Relaxed point defects in GaAl2N3 (Cmc21)

Each is one defect in a periodic cell, named by the atoms that it adds and removes. Nearby atoms may have rearranged, and its site needn't be the most stable one. Unless it was free, the lattice is the bulk crystal's, which may come from another functional.

One interstitial Ga atom (Al32Ga17N48, charge +3), loosely relaxed in r2SCAN:
97
Lattice="0 -10.8402 0 -9.3912 -5.4201 0 0 -5.4201 -10.1123" pbc="T T T"
Ga -9.388 -19.887 -10.102
Al -7.826 -17.15 -10.091
Ga -4.685 -17.175 -10.086
Al -6.281 -14.443 -10.071
Al -3.091 -14.444 -10.086
Ga -4.692 -11.766 -10.102
Al -7.825 -11.747 -10.105
Al -6.278 -9.045 -10.074
Al -3.128 -9.025 -10.108
Ga -0.027 -9.041 -10.094
N -4.689 -17.19 -8.15
N -7.797 -17.116 -8.22
N -6.307 -14.422 -8.186
N -3.073 -14.445 -8.216
N -7.794 -11.725 -8.189
N -1.582 -11.715 -8.235
N -6.307 -8.991 -8.163
N -3.101 -9.007 -8.201
N -1.63 -6.301 -8.228
N -9.386 -19.919 -8.132
N -4.681 -11.803 -8.098
N -0.015 -9.087 -8.149
Al -3.058 -12.68 -7.653
Ga -9.38 -18.051 -7.581
Al -6.275 -18.009 -7.633
Al -7.83 -15.35 -7.577
Al -1.568 -15.377 -7.585
Ga -4.686 -15.332 -7.579
Al -6.28 -12.655 -7.601
Al -1.584 -9.951 -7.589
Al -7.822 -9.947 -7.604
Ga -4.696 -9.921 -7.618
Al -3.133 -7.228 -7.579
Ga -0.049 -7.235 -7.64
N -7.799 -15.346 -5.68
N -2.949 -12.752 -5.749
N -1.646 -9.987 -5.689
N -3.13 -7.265 -5.681
N -0.105 -7.244 -5.668
N -6.302 -7.107 -5.741
N -1.582 -4.575 -5.686
N -9.355 -18.031 -5.618
N -4.69 -15.271 -5.617
N -6.307 -12.626 -5.646
N -7.74 -9.989 -5.648
N -4.761 -9.929 -5.563
Ga -4.496 -11.905 -5.324
Al -6.3 -8.809 -5.25
Al -7.993 -11.829 -5.205
Al -7.829 -17.108 -5.05
Al -3.086 -14.496 -5.054
Al -1.522 -11.745 -5.053
Ga -0.037 -9.081 -5.059
Al -1.62 -6.338 -5.057
Al -6.277 -14.459 -5.029
Al -3.125 -9.028 -5.037
Ga -4.681 -6.284 -5.045
Ga -0.017 -3.62 -5.034
Ga -6.162 -10.825 -4.1
N -7.718 -11.677 -3.209
N -1.626 -11.706 -3.168
N -6.307 -9.061 -3.218
N -3.055 -8.984 -3.151
N -7.786 -6.316 -3.158
N -1.595 -6.286 -3.163
N -3.108 -3.579 -3.167
N -9.374 -14.494 -3.1
N -6.307 -14.458 -3.141
N -4.753 -11.755 -3.126
N -4.696 -6.383 -3.089
N -0.032 -3.64 -3.086
Al -7.82 -15.387 -2.507
Al -3.12 -12.653 -2.537
Al -1.549 -9.938 -2.517
Al -6.272 -7.22 -2.521
Al -3.105 -7.209 -2.511
Ga -0.029 -7.233 -2.523
Ga -4.692 -4.522 -2.502
Al -1.6 -4.51 -2.518
Ga -0.021 -1.777 -2.51
Al -6.28 -12.77 -2.419
Al -7.918 -9.886 -2.437
Ga -4.561 -9.833 -2.388
N -3.11 -12.667 -0.655
N -7.782 -15.389 -0.612
N -6.306 -12.679 -0.582
N -9.376 -12.595 -0.587
N -7.788 -9.954 -0.605
N -1.602 -9.959 -0.634
N -6.305 -7.267 -0.631
N -3.084 -7.251 -0.619
N -1.62 -4.536 -0.634
N -0.01 -1.76 -0.557
N -4.693 -9.878 -0.514
N -4.705 -4.478 -0.539
Al -1.591 -11.735 -0.006
Al -1.564 -6.308 -0.008

One interstitial Ga atom (Al32Ga17N48, charge +1), loosely relaxed in r2SCAN:
97
Lattice="0 -10.8402 0 -9.3912 -5.4201 0 0 -5.4201 -10.1123" pbc="T T T"
Al -6.299 -14.476 -10.055
Al -3.092 -14.476 -10.054
Al -7.879 -11.722 -10.03
Al -1.512 -11.721 -10.03
N -7.826 -17.11 -8.291
N -6.323 -9.042 -8.251
N -3.069 -9.043 -8.251
N -1.566 -6.27 -8.29
N -6.316 -14.45 -8.187
N -0.002 -14.489 -8.156
N -3.076 -14.45 -8.187
N -4.696 -11.807 -8.166
N -7.808 -11.713 -8.166
N -1.584 -11.713 -8.167
N 0.001 -9.069 -8.156
N -4.696 -17.231 -8.129
Al -6.353 -18.096 -7.728
Al -3.038 -7.257 -7.727
Ga -9.379 -18.054 -7.568
Al -7.831 -15.371 -7.581
Al -1.56 -15.371 -7.581
Ga -4.696 -15.311 -7.625
Al -6.273 -12.654 -7.598
Al -3.118 -12.654 -7.597
Al -7.833 -9.944 -7.583
Ga -4.696 -9.945 -7.648
Al -1.559 -9.944 -7.583
Ga -0.012 -7.214 -7.568
N -6.48 -7.286 -5.899
N -2.91 -7.287 -5.897
N -7.792 -15.397 -5.689
N -4.696 -15.349 -5.652
N -6.292 -12.699 -5.691
N -3.099 -12.7 -5.691
N -7.8 -9.983 -5.689
N -1.591 -9.984 -5.688
N -4.696 -9.911 -5.666
N -1.599 -4.557 -5.689
N -9.367 -12.613 -5.61
N -0.024 -12.614 -5.611
Ga -4.696 -6.421 -5.626
Al -6.303 -9.025 -5.189
Al -3.088 -9.026 -5.186
Al -7.84 -17.17 -5.075
Ga -9.384 -14.471 -5.063
Al -6.269 -14.481 -5.068
Al -3.123 -14.482 -5.068
Al -7.797 -11.756 -5.072
Ga -4.695 -11.774 -5.08
Al -1.595 -11.757 -5.072
Al -1.551 -6.33 -5.075
Ga -0.008 -3.631 -5.063
Ga -4.697 -7.707 -3.792
N -6.3 -14.446 -3.166
N -7.756 -11.7 -3.172
N -1.636 -11.702 -3.172
N -6.261 -8.926 -3.15
N -3.13 -8.928 -3.15
N -7.796 -6.288 -3.162
N -1.596 -6.288 -3.162
N -3.092 -3.606 -3.165
N -4.696 -11.798 -3.099
N -9.383 -9.065 -3.104
N -0.008 -9.065 -3.104
Al -7.832 -15.352 -2.53
Al -6.269 -12.668 -2.537
Al -3.122 -12.668 -2.537
Ga -9.362 -12.621 -2.545
Al -7.816 -9.927 -2.548
Al -1.575 -9.929 -2.548
Ga -4.696 -4.488 -2.483
Al -1.559 -4.511 -2.53
Ga -0.029 -1.781 -2.544
Ga -4.696 -10.007 -2.444
N -4.696 -6.415 -2.417
Al -6.447 -7.166 -2.254
Al -2.945 -7.166 -2.255
N -7.779 -9.955 -0.666
N -1.612 -9.956 -0.666
N -7.8 -15.396 -0.639
N -6.305 -12.674 -0.638
N -3.086 -12.674 -0.638
N -9.384 -12.601 -0.592
N -1.591 -4.555 -0.639
N -0.007 -1.761 -0.591
N -4.695 -9.891 -0.521
N -4.695 -4.426 -0.525
N -6.399 -7.281 -0.444
N -2.991 -7.281 -0.445
Ga -4.695 -6.336 -0.055
Al -6.285 -14.463 -0.014
Ga -4.696 -11.782 -0.001
Al -7.827 -11.728 -0.048
Al -1.564 -11.728 -0.048
Ga -9.384 -9.035 -0.005
Ga -0.008 -9.035 -0.006
Al -3.106 -3.623 -0.014

One interstitial Ga atom (Al32Ga17N48, charge +2, atomic moments summing to 0.8 μB), loosely relaxed in r2SCAN:
97
Lattice="0 -10.8402 0 -9.3912 -5.4201 0 0 -5.4201 -10.1123" pbc="T T T"
Ga -4.696 -17.198 -10.092
Al -6.296 -14.457 -10.067
Al -3.095 -14.457 -10.068
Ga -4.696 -11.757 -10.1
Al -7.862 -11.726 -10.054
Al -1.53 -11.726 -10.055
N -7.814 -17.121 -8.255
N -1.578 -6.281 -8.255
N -9.385 -14.493 -8.157
N -0.006 -14.493 -8.157
N -6.325 -14.43 -8.198
N -3.067 -14.43 -8.198
N -7.802 -11.722 -8.186
N -1.59 -11.722 -8.187
N -6.32 -9.044 -8.233
N -3.072 -9.044 -8.233
N -4.696 -17.215 -8.058
N -4.696 -11.806 -8.138
Al -6.353 -18.109 -7.695
Al -3.038 -7.269 -7.695
Ga -9.39 -18.06 -7.572
Al -7.828 -15.368 -7.577
Al -1.563 -15.368 -7.577
Ga -4.696 -15.25 -7.646
Al -6.282 -12.647 -7.58
Al -3.11 -12.647 -7.58
Al -7.847 -9.959 -7.6
Al -1.545 -9.959 -7.6
Ga -4.696 -9.945 -7.631
Ga -0.002 -7.22 -7.571
N -6.415 -7.287 -5.807
N -2.976 -7.287 -5.806
Ga -4.696 -6.318 -5.756
N -7.778 -15.399 -5.685
N -4.695 -15.292 -5.658
N -6.302 -12.688 -5.681
N -3.089 -12.688 -5.681
N -7.83 -10.001 -5.704
N -1.561 -10.002 -5.704
N -1.613 -4.558 -5.685
N -9.384 -12.621 -5.612
N -0.007 -12.621 -5.613
N -4.695 -9.914 -5.649
Al -6.341 -9.091 -5.195
Al -3.05 -9.091 -5.195
Al -7.843 -17.162 -5.051
Ga -9.371 -14.474 -5.058
Al -6.278 -14.462 -5.052
Al -3.114 -14.462 -5.052
Al -7.815 -11.766 -5.06
Ga -4.696 -11.787 -5.062
Al -1.576 -11.766 -5.06
Al -1.548 -6.321 -5.051
Ga -0.02 -3.634 -5.058
Ga -4.695 -7.808 -3.928
N -6.305 -14.44 -3.155
N -7.758 -11.7 -3.163
N -1.634 -11.7 -3.163
N -6.249 -8.934 -3.174
N -3.142 -8.935 -3.174
N -7.805 -6.284 -3.152
N -1.587 -6.284 -3.153
N -3.087 -3.6 -3.155
N -4.696 -11.804 -3.088
N -9.379 -9.062 -3.101
N -0.012 -9.062 -3.101
N -4.696 -6.411 -2.693
Al -7.836 -15.348 -2.521
Al -6.271 -12.666 -2.522
Al -3.12 -12.666 -2.522
Ga -9.364 -12.62 -2.528
Al -7.818 -9.929 -2.541
Al -1.573 -9.93 -2.541
Ga -4.696 -4.486 -2.51
Al -1.555 -4.508 -2.522
Ga -0.028 -1.781 -2.527
Ga -4.696 -10.02 -2.432
Al -6.41 -7.153 -2.314
Al -2.981 -7.153 -2.314
N -7.771 -9.952 -0.659
N -1.62 -9.953 -0.659
N -7.799 -15.39 -0.631
N -6.298 -12.675 -0.615
N -3.093 -12.675 -0.615
N -9.383 -12.599 -0.578
N -1.592 -4.55 -0.631
N -0.007 -1.759 -0.577
N -4.696 -9.894 -0.51
N -6.354 -7.261 -0.499
N -3.037 -7.261 -0.5
N -4.696 -4.467 -0.547
Al -7.824 -11.728 -0.025
Al -1.568 -11.728 -0.026
Ga -9.383 -9.036 -0.004
Ga -0.009 -9.037 -0.004
Al -6.28 -3.63 -0.012
Al -3.111 -3.63 -0.012

One interstitial Al atom (Al33Ga16N48, charge +3), loosely relaxed in r2SCAN:
97
Lattice="0 -10.8402 0 -9.3912 -5.4201 0 0 -5.4201 -10.1123" pbc="T T T"
Ga -0.022 -14.482 -10.104
Al -7.817 -11.714 -10.098
Ga -4.695 -11.733 -10.091
Al -3.103 -9.047 -10.106
Ga -4.568 -17.256 -10.002
Al -7.915 -17.214 -10.036
Al -6.281 -14.331 -10.022
N -3.115 -14.434 -8.254
N -7.787 -17.145 -8.204
N -9.374 -14.504 -8.186
N -0.01 -14.496 -8.15
N -6.305 -14.42 -8.182
N -7.781 -11.708 -8.204
N -1.62 -11.725 -8.231
N -6.307 -8.986 -8.232
N -3.084 -9.005 -8.215
N -1.6 -6.301 -8.231
N -4.693 -17.216 -8.122
N -4.705 -11.777 -8.131
Al -6.278 -18.075 -7.557
Al -7.825 -15.369 -7.576
Al -1.591 -15.366 -7.607
Ga -4.686 -15.343 -7.57
Al -3.13 -12.654 -7.591
Ga -9.385 -12.632 -7.585
Al -6.276 -12.633 -7.556
Ga -0.028 -12.635 -7.577
Al -1.564 -9.951 -7.611
Al -7.823 -9.931 -7.586
Ga -4.694 -9.909 -7.588
Al -3.093 -7.233 -7.574
N -7.795 -15.404 -5.704
N -3.102 -12.671 -5.683
N -7.794 -9.952 -5.666
N -1.582 -9.96 -5.723
N -6.304 -7.262 -5.669
N -3.072 -7.233 -5.702
N -1.63 -4.538 -5.716
N -4.689 -15.331 -5.637
N -6.305 -12.689 -5.642
N -9.38 -12.6 -5.613
N -0.015 -12.588 -5.635
N -4.682 -9.876 -5.585
Al -7.828 -17.171 -5.062
Ga -9.379 -14.47 -5.066
Al -6.273 -14.512 -5.114
Al -3.133 -14.452 -5.065
Ga -4.695 -11.754 -5.092
Al -7.817 -11.731 -5.075
Al -1.586 -11.725 -5.075
Al -6.278 -9.029 -5.07
Al -3.06 -8.999 -5.135
Ga -4.685 -6.348 -5.064
Al -1.566 -6.304 -5.07
Ga -0.053 -3.6 -5.128
N -6.3 -14.578 -3.221
N -1.649 -11.69 -3.174
N -2.956 -8.932 -3.23
N -7.798 -6.34 -3.164
N -1.578 -6.265 -3.169
N -3.134 -3.572 -3.166
N -0.114 -3.59 -3.154
N -9.35 -14.487 -3.101
N -7.71 -11.676 -3.105
N -6.303 -9.081 -3.103
N -4.69 -6.411 -3.102
N -4.778 -11.737 -3.025
Ga -4.492 -9.788 -2.773
Al -6.284 -12.875 -2.736
Al -8.002 -9.842 -2.699
Al -7.827 -15.416 -2.533
Al -3.133 -12.646 -2.521
Al -1.521 -9.932 -2.539
Al -6.274 -7.23 -2.513
Al -3.085 -7.187 -2.539
Ga -0.007 -7.217 -2.517
Ga -4.678 -4.559 -2.527
Al -1.624 -4.501 -2.542
Ga -0.041 -1.754 -2.542
Al -6.183 -10.853 -1.581
N -6.302 -12.579 -0.729
N -7.688 -10.016 -0.719
N -1.628 -9.975 -0.653
N -4.784 -9.942 -0.651
N -7.786 -15.362 -0.64
N -3.056 -12.693 -0.635
N -3.114 -7.26 -0.65
N -9.37 -7.189 -0.585
N -6.303 -7.22 -0.625
N -0.03 -7.2 -0.57
N -1.593 -4.554 -0.648
N -4.696 -4.451 -0.574
Al -6.274 -14.443 -0.012
Al -3.132 -9.032 -0.025
Al -1.6 -6.333 -0.002
Ga -0.017 -3.616 -0.011
Al -1.549 -0.906 -0.001

One interstitial Al atom (Al33Ga16N48, charge +2, atomic moments summing to 0.6 μB), loosely relaxed in r2SCAN:
97
Lattice="0 -10.8402 0 -9.3912 -5.4201 0 0 -5.4201 -10.1123" pbc="T T T"
Ga -0.021 -14.481 -10.107
Al -7.818 -11.714 -10.101
Ga -4.696 -11.737 -10.094
Al -3.107 -9.05 -10.105
Ga -4.571 -17.256 -9.987
Al -7.907 -17.209 -10.041
Al -6.282 -14.338 -10.014
N -3.11 -14.431 -8.253
N -7.787 -17.144 -8.205
N -9.375 -14.505 -8.187
N -0.011 -14.497 -8.15
N -6.312 -14.415 -8.172
N -7.782 -11.707 -8.209
N -1.622 -11.727 -8.232
N -6.31 -8.984 -8.237
N -3.083 -9.007 -8.215
N -1.6 -6.3 -8.23
N -4.691 -17.227 -8.102
N -4.707 -11.779 -8.131
Al -6.28 -18.077 -7.556
Al -7.828 -15.369 -7.575
Al -1.592 -15.364 -7.606
Ga -4.687 -15.345 -7.575
Al -3.131 -12.654 -7.591
Ga -9.384 -12.633 -7.585
Al -6.28 -12.629 -7.555
Ga -0.028 -12.635 -7.577
Al -1.563 -9.954 -7.615
Al -7.823 -9.931 -7.592
Ga -4.698 -9.909 -7.587
Al -3.09 -7.236 -7.573
N -7.796 -15.405 -5.705
N -3.103 -12.669 -5.686
N -7.793 -9.956 -5.679
N -1.579 -9.966 -5.732
N -6.309 -7.262 -5.671
N -3.069 -7.231 -5.705
N -1.631 -4.538 -5.716
N -4.688 -15.33 -5.638
N -6.309 -12.687 -5.647
N -9.382 -12.599 -5.613
N -0.016 -12.589 -5.632
N -4.682 -9.875 -5.586
Al -7.829 -17.171 -5.058
Ga -9.381 -14.47 -5.064
Al -6.273 -14.51 -5.117
Al -3.135 -14.448 -5.064
Ga -4.699 -11.755 -5.073
Al -7.817 -11.73 -5.074
Al -1.588 -11.726 -5.073
Al -6.282 -9.029 -5.067
Al -3.055 -8.998 -5.141
Ga -4.686 -6.35 -5.065
Al -1.567 -6.302 -5.066
Ga -0.048 -3.604 -5.123
N -2.914 -8.91 -3.254
N -6.304 -14.589 -3.228
N -1.65 -11.69 -3.174
N -7.798 -6.336 -3.163
N -1.577 -6.259 -3.168
N -3.131 -3.572 -3.167
N -0.119 -3.594 -3.152
N -9.345 -14.49 -3.1
N -7.715 -11.678 -3.114
N -6.325 -9.068 -3.118
N -4.69 -6.413 -3.102
N -4.785 -11.751 -3.016
Ga -4.473 -9.759 -2.782
Al -6.294 -12.886 -2.735
Al -8.002 -9.842 -2.688
Al -7.828 -15.418 -2.53
Al -3.139 -12.645 -2.517
Al -1.519 -9.931 -2.539
Al -6.278 -7.237 -2.514
Al -3.081 -7.185 -2.54
Ga -0.005 -7.215 -2.518
Ga -4.679 -4.558 -2.529
Al -1.626 -4.499 -2.537
Ga -0.04 -1.757 -2.541
Al -6.149 -10.852 -1.587
N -6.306 -12.586 -0.735
N -7.678 -10.02 -0.722
N -1.628 -9.972 -0.652
N -3.112 -7.262 -0.651
N -7.784 -15.363 -0.64
N -3.054 -12.696 -0.63
N -4.785 -9.941 -0.618
N -9.374 -7.183 -0.582
N -6.308 -7.223 -0.624
N -0.029 -7.195 -0.567
N -1.598 -4.555 -0.645
N -4.699 -4.453 -0.572
Al -6.274 -14.437 -0.017
Al -3.14 -9.036 -0.028
Al -1.601 -6.333 -0.003
Ga -0.014 -3.616 -0.016
Al -1.552 -0.902 -0.001

N in place of one Ga atom (Al32Ga15N49, charge +2), loosely relaxed in r2SCAN:
96
Lattice="0 -10.8402 0 -9.3912 -5.4201 0 0 -5.4201 -10.1123" pbc="T T T"
Al -6.296 -19.802 -10.078
Al -7.778 -17.228 -10.08
Ga -4.665 -17.161 -10.098
Ga -9.39 -14.504 -10.094
N 0.001 -14.457 -10.1
Al -3.095 -14.382 -10.08
Al -7.886 -11.75 -10.079
Al -1.615 -11.803 -10.08
Ga -4.725 -11.741 -10.097
Al -1.503 -6.327 -10.08
N -0.002 -14.499 -8.533
N -7.775 -17.146 -8.215
N -6.302 -14.426 -8.227
N -3.092 -14.412 -8.213
N -7.788 -11.725 -8.218
N -1.615 -11.726 -8.215
N -6.298 -8.992 -8.212
N -3.087 -9.004 -8.227
N -1.602 -6.305 -8.218
N -4.69 -17.202 -8.142
N -4.702 -11.782 -8.14
N 0 -9.086 -8.143
Al -1.603 -15.374 -7.656
Al -7.79 -9.953 -7.658
Al -6.257 -18.063 -7.559
Al -7.807 -15.36 -7.585
Ga -4.704 -15.339 -7.57
Al -6.269 -12.658 -7.574
Ga -9.39 -12.646 -7.575
Al -3.133 -12.643 -7.56
Ga 0 -12.602 -7.638
Ga -4.686 -9.918 -7.57
Al -1.583 -9.941 -7.586
Al -3.121 -7.236 -7.574
N -7.809 -9.949 -5.754
N -1.583 -4.53 -5.752
N -7.776 -15.389 -5.695
N -6.308 -12.67 -5.676
N -3.086 -12.669 -5.674
N 0 -12.622 -5.672
N -1.612 -9.968 -5.696
N -3.081 -7.253 -5.676
N -6.305 -7.249 -5.673
N -4.694 -15.306 -5.609
N -4.697 -9.885 -5.609
N 0 -7.18 -5.632
Al -7.818 -17.156 -5.06
Ga -9.39 -14.47 -5.113
Al -3.11 -14.447 -5.063
Al -7.825 -11.733 -5.072
Al -1.573 -11.735 -5.06
Al -6.282 -9.028 -5.063
Ga -4.693 -6.335 -5.051
Al -1.566 -6.314 -5.071
Ga 0 -3.629 -5.055
Al -6.277 -14.449 -5.041
Ga -4.697 -11.755 -5.049
Al -3.113 -9.031 -5.041
N 0 -9.07 -3.163
N -6.315 -9.013 -3.153
N -3.077 -3.592 -3.152
N -6.328 -14.434 -3.123
N -4.691 -11.788 -3.087
N -7.799 -11.731 -3.148
N -1.59 -11.692 -3.136
N -9.39 -9.083 -3.099
N -3.064 -9.014 -3.122
N -4.7 -6.368 -3.089
N -7.799 -6.275 -3.137
N -1.593 -6.309 -3.148
Al -7.875 -15.329 -2.556
Al -1.516 -9.907 -2.556
Ga -0.001 -7.266 -2.573
Al -6.261 -12.646 -2.531
Al -3.109 -12.643 -2.533
Al -7.822 -9.955 -2.523
Ga -4.69 -9.924 -2.531
Al -6.28 -7.224 -2.533
Al -3.129 -7.226 -2.531
Ga -4.701 -4.504 -2.531
Al -1.568 -4.533 -2.524
Ga 0 -1.807 -2.528
N -6.274 -12.656 -0.637
N -3.036 -12.631 -0.63
N -7.799 -10.034 -0.624
N -4.636 -9.873 -0.562
N -6.351 -7.212 -0.63
N -3.115 -7.235 -0.637
N -1.592 -4.61 -0.625
N -4.755 -4.453 -0.562
N 0 -1.802 -0.572
N -8.097 -15.204 -0.521
N -1.288 -9.776 -0.518
N -0.003 -7.564 -0.456
Al -6.27 -9.032 -0.004
Al -3.122 -3.61 -0.004

N in place of one Ga atom (Al32Ga15N49, charge -2, atomic moments summing to 1.4 μB), loosely relaxed in r2SCAN:
96
Lattice="0 -10.8402 0 -9.3912 -5.4201 0 0 -5.4201 -10.1123" pbc="T T T"
N -0.029 -13.556 -9.996
N -7.776 -17.138 -8.242
N -6.31 -14.444 -8.22
N -3.095 -14.439 -8.212
N -7.778 -11.743 -8.215
N -1.615 -11.716 -8.24
N 0.001 -9.09 -8.156
N -6.295 -9.019 -8.211
N -3.081 -9.024 -8.22
N -1.613 -6.323 -8.215
N -4.696 -17.223 -8.148
N -4.695 -11.803 -8.148
Al -6.275 -18.09 -7.59
Al -7.82 -15.375 -7.587
Ga -4.695 -15.354 -7.589
Al -1.59 -15.389 -7.559
N 0.001 -14.552 -7.561
Al -6.272 -12.668 -7.591
Al -3.114 -12.67 -7.59
Ga 0 -12.69 -7.636
Al -7.8 -9.969 -7.559
Al -1.57 -9.953 -7.587
Ga -4.694 -9.934 -7.588
Al -3.118 -7.248 -7.591
Ga 0.001 -7.212 -7.587
N -7.78 -15.388 -5.701
N -6.288 -12.701 -5.694
N -3.087 -12.685 -5.694
N -1.609 -9.968 -5.7
N -6.302 -7.265 -5.694
N -3.1 -7.281 -5.695
N -9.39 -17.96 -5.62
N -4.715 -15.327 -5.626
N -9.39 -12.614 -5.613
N -7.679 -10.028 -5.637
N -4.674 -9.907 -5.626
N -1.709 -4.608 -5.637
Ga -9.39 -9.069 -5.316
Al -7.821 -17.166 -5.056
Al -6.276 -14.465 -5.055
Al -7.793 -11.765 -5.05
Ga -4.691 -11.767 -5.054
Al -1.569 -11.747 -5.057
Ga 0.001 -9.073 -5.055
Al -3.114 -9.045 -5.056
Ga -4.698 -6.346 -5.054
Al -1.596 -6.345 -5.05
Al -3.146 -14.461 -5.041
Al -6.243 -9.041 -5.041
N -6.305 -14.427 -3.176
N -7.774 -11.738 -3.158
N -1.613 -11.729 -3.179
N -6.284 -9.002 -3.153
N -3.086 -9.007 -3.177
N -7.777 -6.307 -3.177
N -1.615 -6.318 -3.158
N 0.001 -3.671 -3.175
N -3.106 -3.583 -3.153
N -4.695 -11.789 -3.09
N 0 -9.103 -3.105
N -4.695 -6.369 -3.09
Ga -9.39 -12.669 -2.612
Al -7.826 -9.933 -2.581
Al -1.564 -4.513 -2.581
Ga 0.001 -1.816 -2.568
Al -7.816 -15.378 -2.472
Al -6.264 -12.667 -2.524
Al -3.111 -12.647 -2.516
Al -1.576 -9.959 -2.476
Ga -4.679 -9.92 -2.508
Al -6.278 -7.226 -2.516
Al -3.125 -7.247 -2.524
Ga -4.711 -4.5 -2.508
N -7.633 -15.465 -0.682
N -9.387 -12.422 -0.65
N -1.766 -10.053 -0.688
N -7.783 -9.941 -0.666
N -1.607 -4.522 -0.665
N -6.289 -12.678 -0.633
N -3.091 -12.699 -0.627
N -4.724 -9.894 -0.553
N -6.3 -7.276 -0.627
N -3.099 -7.258 -0.634
N -4.668 -4.475 -0.554
N 0 -1.773 -0.586
Ga -4.672 -11.758 -0.006
Al -7.742 -11.688 -0.01
Al -1.567 -11.706 -0.017
Al -3.09 -9.059 -0.006
Al -6.276 -9.026 -0.006
Al -7.826 -6.283 -0.017
Ga -4.718 -6.339 -0.006
Al -1.645 -6.269 -0.009
Al -6.299 -3.639 -0.005
Al -3.115 -3.608 -0.006
Ga 0 -3.615 -0.016

N in place of one Ga atom (Al32Ga15N49, charge -4), loosely relaxed in r2SCAN:
96
Lattice="0 -10.8402 0 -9.3912 -5.4201 0 0 -5.4201 -10.1123" pbc="T T T"
Al -6.289 -14.407 -10.097
Ga -4.757 -11.727 -10.107
Al -3.137 -9.097 -10.094
Al -1.602 -6.472 -10.083
N -7.738 -17.113 -8.221
N -6.299 -14.41 -8.195
N -3.081 -14.422 -8.22
N -7.768 -11.723 -8.213
N -1.612 -11.711 -8.224
N -6.279 -8.998 -8.208
N -3.078 -9.021 -8.196
N -1.591 -6.329 -8.202
N -4.67 -17.202 -8.143
N -9.378 -14.505 -8.149
N -4.698 -11.784 -8.125
N -9.366 -19.926 -7.795
Ga -9.37 -18.082 -7.682
Al -6.253 -18.067 -7.595
Al -7.797 -15.362 -7.586
Al -1.546 -15.351 -7.622
Ga -4.67 -15.33 -7.601
Al -3.104 -12.656 -7.598
Ga -9.366 -12.628 -7.578
Al -6.266 -12.642 -7.571
Al -1.56 -9.955 -7.59
Al -7.806 -9.933 -7.591
Ga -4.694 -9.922 -7.573
Al -3.108 -7.239 -7.579
N -7.751 -15.377 -5.706
N -6.278 -12.676 -5.679
N -3.07 -12.669 -5.693
N -7.701 -9.999 -5.661
N -1.59 -9.951 -5.706
N -6.278 -7.256 -5.693
N -3.076 -7.26 -5.691
N -1.646 -4.581 -5.676
N -9.365 -17.971 -5.645
N -4.684 -15.309 -5.626
N -9.369 -12.596 -5.626
N -4.669 -9.895 -5.616
Ga -9.372 -9.046 -5.224
Al -7.801 -17.154 -5.064
Al -1.538 -11.729 -5.06
Ga -9.365 -14.468 -5.048
Al -6.252 -14.448 -5.047
Al -3.105 -14.449 -5.044
Ga -4.67 -11.754 -5.025
Al -7.793 -11.747 -5.018
Al -6.241 -9.032 -5.032
Al -3.097 -9.031 -5.043
Ga -4.677 -6.333 -5.04
Al -1.562 -6.329 -5.031
N -9.333 -14.508 -3.154
N -6.271 -14.411 -3.173
N -7.75 -11.725 -3.151
N -1.563 -11.703 -3.198
N -6.277 -8.995 -3.152
N -3.088 -8.981 -3.188
N -7.758 -6.3 -3.185
N -1.601 -6.313 -3.156
N -3.069 -3.569 -3.159
N -4.661 -11.772 -3.07
N -9.375 -9.086 -3.145
N -4.686 -6.354 -3.089
Ga -9.378 -7.215 -2.563
Al -7.8 -15.356 -2.474
Al -6.247 -12.644 -2.509
Al -3.062 -12.608 -2.484
Al -7.806 -9.944 -2.54
Ga -4.643 -9.899 -2.467
Al -6.266 -7.219 -2.508
Al -3.099 -7.237 -2.49
Ga -4.681 -4.483 -2.498
Al -1.551 -4.531 -2.536
Ga -9.388 -12.706 -2.395
Al -1.531 -9.863 -2.401
N -2.233 -10.478 -0.798
N -7.611 -15.46 -0.69
N -1.291 -9.112 -0.69
N -3.138 -12.812 -0.61
N -6.264 -12.642 -0.623
N -9.341 -12.318 -0.587
N -7.754 -9.904 -0.641
N -6.325 -7.252 -0.622
N -9.384 -7.21 -0.574
N -3.186 -7.157 -0.616
N -1.624 -4.532 -0.635
N -4.766 -9.832 -0.528
N -4.7 -4.464 -0.546
Al -6.307 -14.441 -0.016
Al -7.786 -11.702 -0.019
Ga -4.636 -11.71 -0.02
Ga -9.389 -9.085 -0.023
Al -3.035 -8.989 -0.043
Al -1.563 -6.37 -0.029
Al -7.832 -6.261 -0.02
